Relaxed crystal structures

Ba2OsC2 (Immm), relaxed in r2SCAN:
{"group": "Immm", "cell": {"a": 3.889, "b": 5.705, "c": 9.577}, "sites": [["Ba", "4i", 0, 0, 0.3241], ["Os", "2a", 0, 0, 0], ["C", "4j", 0.5, 0, 0.0744]]}

Ba2OsC2 (P-3m1), relaxed in r2SCAN:
{"group": "P-3m1", "cell": {"a": 5.127, "c": 5.228}, "sites": [["Ba", "2d", "1/3", "2/3", 0.276], ["Os", "1a", 0, 0, 0], ["C", "2c", 0, 0, 0.3719]]}

Ba2OsC2 (Pnma), relaxed in r2SCAN:
{"group": "Pnma", "cell": {"a": 6.689, "b": 5.747, "c": 12.119}, "sites": [["Ba", "4c", 0.7982, 0.25, 0.0401], ["Ba", "4c", 0.4414, 0.25, 0.8093], ["Os", "4c", 0.2713, 0.25, 0.1714], ["C", "4c", 0.0244, 0.25, 0.2508], ["C", "4c", 0.2504, 0.25, 0.021]]}

Ba2OsC2 (C2/m), relaxed in r2SCAN:
{"group": "C2/m", "cell": {"a": 12.692, "b": 5.789, "c": 7.506, "beta": 121.72}, "sites": [["Ba", "4i", 0.1861, 0, 0.6377], ["Ba", "4i", 0.4607, 0, 0.2089], ["Os", "4i", 0.1239, 0, 0.1303], ["C", "4i", 0.2889, 0, 0.3366], ["C", "4i", 0.0094, 0, 0.8142]]}

Ba2OsC2 (I4/mmm), relaxed in r2SCAN:
{"group": "I4/mmm", "cell": {"a": 4.33, "c": 13.451}, "sites": [["Ba", "4e", 0, 0, 0.3621], ["Os", "2a", 0, 0, 0], ["C", "4e", 0, 0, 0.1377]]}

Ba2OsC2 (Pnnm), relaxed in r2SCAN:
{"group": "Pnnm", "cell": {"a": 5.257, "b": 8.983, "c": 5.069}, "sites": [["Ba", "4g", 0.2343, 0.3343, 0], ["Os", "2a", 0, 0, 0], ["C", "4g", 0.3731, 0.0021, 0]]}

Ba2OsC2 (P63/m), relaxed in r2SCAN:
{"group": "P6_3/m", "cell": {"a": 12.03, "c": 5.793}, "sites": [["Ba", "6h", 0.7506, 0.7762, 0.75], ["Ba", "6h", 0.4884, 0.8808, 0.75], ["Os", "6h", 0.5079, 0.7112, 0.25], ["C", "6h", 0.6747, 0.7527, 0.25], ["C", "6h", 0.4715, 0.8511, 0.25]]}

Ba2OsC2 (Fmmm), relaxed in r2SCAN:
{"group": "Fmmm", "cell": {"a": 6.244, "b": 14.935, "c": 9.817}, "sites": [["Ba", "16m", 0, 0.1264, 0.3301], ["Os", "8h", 0, 0.1755, 0], ["C", "8h", 0, 0.0448, 0], ["C", "8e", 0.25, 0.25, 0]]}

Ba3Os2C4 (Cmmm), relaxed in r2SCAN:
{"group": "Cmmm", "cell": {"a": 5.744, "b": 15.271, "c": 4.905}, "sites": [["Ba", "2a", 0, 0, 0], ["Ba", "4j", 0, 0.18, 0.5], ["Os", "4i", 0, 0.3295, 0], ["C", "4e", 0.25, 0.25, 0], ["C", "4i", 0, 0.4565, 0]]}

Ba2OsC2 (P4122), relaxed in r2SCAN:
{"group": "P4_122", "cell": {"a": 5.186, "c": 18.159}, "sites": [["Ba", "8d", 0.3029, 0.2013, 0.0818], ["Os", "4a", 0, 0.7095, 0], ["C", "8d", 0.3715, 0.7081, -0.0012]]}

Ba2OsC2 (P-3m1), relaxed in r2SCAN:
{"group": "P-3m1", "cell": {"a": 5.138, "c": 10.489}, "sites": [["Ba", "2d", "1/3", "2/3", 0.0874], ["Ba", "2d", "1/3", "2/3", 0.646], ["Os", "2c", 0, 0, 0.1863], ["C", "1a", 0, 0, 0], ["C", "2c", 0, 0, 0.3729], ["C", "1b", 0, 0, 0.5]]}

Ba2OsC2 (I4/mmm), relaxed in r2SCAN:
{"group": "I4/mmm", "cell": {"a": 3.992, "c": 17.956}, "sites": [["Ba", "4e", 0, 0, 0.3863], ["Os", "2a", 0, 0, 0], ["C", "4c", 0, 0.5, 0]]}

Ba2OsC2 (Cmcm), relaxed in r2SCAN:
{"group": "Cmcm", "cell": {"a": 4.758, "b": 13.707, "c": 7.297}, "sites": [["Ba", "8f", 0, 0.3653, 0.0195], ["Os", "4c", 0, 0.0526, 0.25], ["C", "4a", 0, 0, 0], ["C", "4c", 0, 0.1856, 0.25]]}

Ba2OsC2 (Cmc21), relaxed in r2SCAN:
{"group": "Cmc2_1", "cell": {"a": 5.721, "b": 12.21, "c": 6.618}, "sites": [["Ba", "4a", 0, 0.7901, 0.78], ["Ba", "4a", 0, 0.5489, 0.4743], ["Os", "4a", 0, 0.9199, 0.2866], ["C", "4a", 0, 0.0002, 0.0371], ["C", "4a", 0, 0.7701, 0.2982]]}

Sr2OsC2 (P-3m1), relaxed in r2SCAN:
{"group": "P-3m1", "cell": {"a": 4.853, "c": 5.231}, "sites": [["Sr", "2d", "1/3", "2/3", 0.2608], ["Os", "1a", 0, 0, 0], ["C", "2c", 0, 0, 0.3713]]}
